Relaxed surfaces of TiTaC2 (R-3m)

Miller indices refer to the conventional cell with roughly a = 3.1 Å, c = 15.2 Å. A slab's termination, or an adsorbate's site, needn't be the most stable one. Unless it was free, the lattice is the bulk crystal's, which may come from another functional.

A (10-14) slab with O added as an adsorbate (C16OTa8Ti8), relaxed in r2SCAN with the first 16 atoms held:
33
Lattice="-6.2284 0 0 -3.1142 -6.2156 0 0 0 21.5175" pbc="T T F"
C -6.228 -3.107 6.176
C -3.114 -3.107 6.176
C -6.228 -0.006 6.184
C -3.114 -0.006 6.184
Ta -7.785 -4.677 6.322
Ta -4.671 -4.677 6.322
Ti -4.671 -1.548 6.318
Ti -1.557 -1.548 6.318
C -7.785 -4.679 8.376
C -4.671 -4.679 8.376
Ta -6.228 -3.089 8.446
Ta -3.114 -3.089 8.446
C -4.671 -1.529 8.369
C -1.557 -1.529 8.369
Ti -6.228 -0.015 8.453
Ti -3.114 -0.015 8.453
C -6.225 -6.194 10.616
C -3.118 -6.194 10.616
Ti -7.785 -4.631 10.572
Ti -4.671 -4.641 10.554
C -6.226 -3.122 10.646
C -3.117 -3.122 10.646
Ta -4.671 -1.571 10.567
Ta -1.557 -1.579 10.558
Ta -6.252 -6.157 12.662
Ta -3.091 -6.157 12.662
Ti -6.201 -3.11 12.74
Ti -3.141 -3.11 12.74
C -7.785 -4.729 12.757
C -4.671 -4.606 12.803
C -4.671 -1.547 12.856
C -1.557 -1.454 13.068
O -1.557 -2.49 13.953

A (10-14) slab with O added as an adsorbate (C16OTa8Ti8), relaxed in r2SCAN with the first 16 atoms held:
33
Lattice="-6.2284 0 0 -3.1142 -6.2156 0 0 0 21.5175" pbc="T T F"
C -6.228 -3.107 6.176
C -3.114 -3.107 6.176
C -6.228 -0.006 6.184
C -3.114 -0.006 6.184
Ta -7.785 -4.677 6.322
Ta -4.671 -4.677 6.322
Ti -4.671 -1.548 6.318
Ti -1.557 -1.548 6.318
C -7.785 -4.679 8.376
C -4.671 -4.679 8.376
Ta -6.228 -3.089 8.446
Ta -3.114 -3.089 8.446
C -4.671 -1.529 8.369
C -1.557 -1.529 8.369
Ti -6.228 -0.015 8.453
Ti -3.114 -0.015 8.453
Ti -7.785 -4.647 10.543
C -6.233 -6.196 10.632
C -3.11 -6.196 10.632
Ti -4.671 -4.651 10.557
C -6.228 -3.125 10.631
C -3.115 -3.125 10.631
Ta -4.671 -1.557 10.565
Ta -1.557 -1.542 10.597
Ta -9.318 -6.194 12.727
Ta -6.253 -6.194 12.727
Ti -6.186 -3.166 12.659
Ti -3.157 -3.166 12.659
C -7.785 -4.71 12.817
C -4.671 -4.623 12.775
C -1.557 -1.667 12.906
C -4.671 -1.57 12.863
O -1.557 -0.794 14.004

A (10-14) slab with O added as an adsorbate (C16OTa8Ti8), relaxed in r2SCAN with the first 16 atoms held:
33
Lattice="-6.2284 0 0 -3.1142 -6.2156 0 0 0 21.5175" pbc="T T F"
C -6.228 -3.107 6.176
C -3.114 -3.107 6.176
C -6.228 -0.006 6.184
C -3.114 -0.006 6.184
Ta -7.785 -4.677 6.322
Ta -4.671 -4.677 6.322
Ti -4.671 -1.548 6.318
Ti -1.557 -1.548 6.318
C -7.785 -4.679 8.376
C -4.671 -4.679 8.376
Ta -6.228 -3.089 8.446
Ta -3.114 -3.089 8.446
C -4.671 -1.529 8.369
C -1.557 -1.529 8.369
Ti -6.228 -0.015 8.453
Ti -3.114 -0.015 8.453
Ti -7.78 -4.643 10.543
Ti -4.661 -4.64 10.547
C -6.226 -6.188 10.618
C -3.114 -6.186 10.634
C -6.229 -3.123 10.643
C -3.112 -3.12 10.63
Ta -4.68 -1.56 10.58
Ta -1.54 -1.562 10.583
Ta -6.277 -6.158 12.663
Ta -3.107 -6.164 12.733
Ti -6.224 -3.11 12.733
Ti -3.171 -3.125 12.671
C -7.82 -4.641 12.849
C -4.621 -1.54 12.767
C -4.697 -4.649 12.852
C -1.651 -1.56 12.953
O -6.941 -1.564 13.979

A (10-14) slab with O added as an adsorbate (C16OTa8Ti8), relaxed in r2SCAN with the first 16 atoms held:
33
Lattice="-6.2284 0 0 -3.1142 -6.2156 0 0 0 21.5175" pbc="T T F"
C -6.228 -3.107 6.176
C -3.114 -3.107 6.176
C -6.228 -0.006 6.184
C -3.114 -0.006 6.184
Ta -7.785 -4.677 6.322
Ta -4.671 -4.677 6.322
Ti -4.671 -1.548 6.318
Ti -1.557 -1.548 6.318
C -7.785 -4.679 8.376
C -4.671 -4.679 8.376
Ta -6.228 -3.089 8.446
Ta -3.114 -3.089 8.446
C -4.671 -1.529 8.369
C -1.557 -1.529 8.369
Ti -6.228 -0.015 8.453
Ti -3.114 -0.015 8.453
C -6.228 -6.205 10.572
C -3.114 -6.19 10.644
Ti -7.764 -4.674 10.596
Ti -4.693 -4.674 10.596
C -6.228 -3.127 10.643
C -3.114 -3.115 10.644
Ta -4.645 -1.529 10.611
Ta -1.584 -1.529 10.611
Ta -3.114 -6.194 12.717
Ti -6.228 -3.104 12.722
Ti -3.114 -3.132 12.72
C -7.804 -4.641 12.833
C -4.652 -4.641 12.833
C -4.692 -1.571 12.836
C -1.537 -1.571 12.836
Ta -6.228 -6.206 13.291
O -6.228 -6.194 15.019
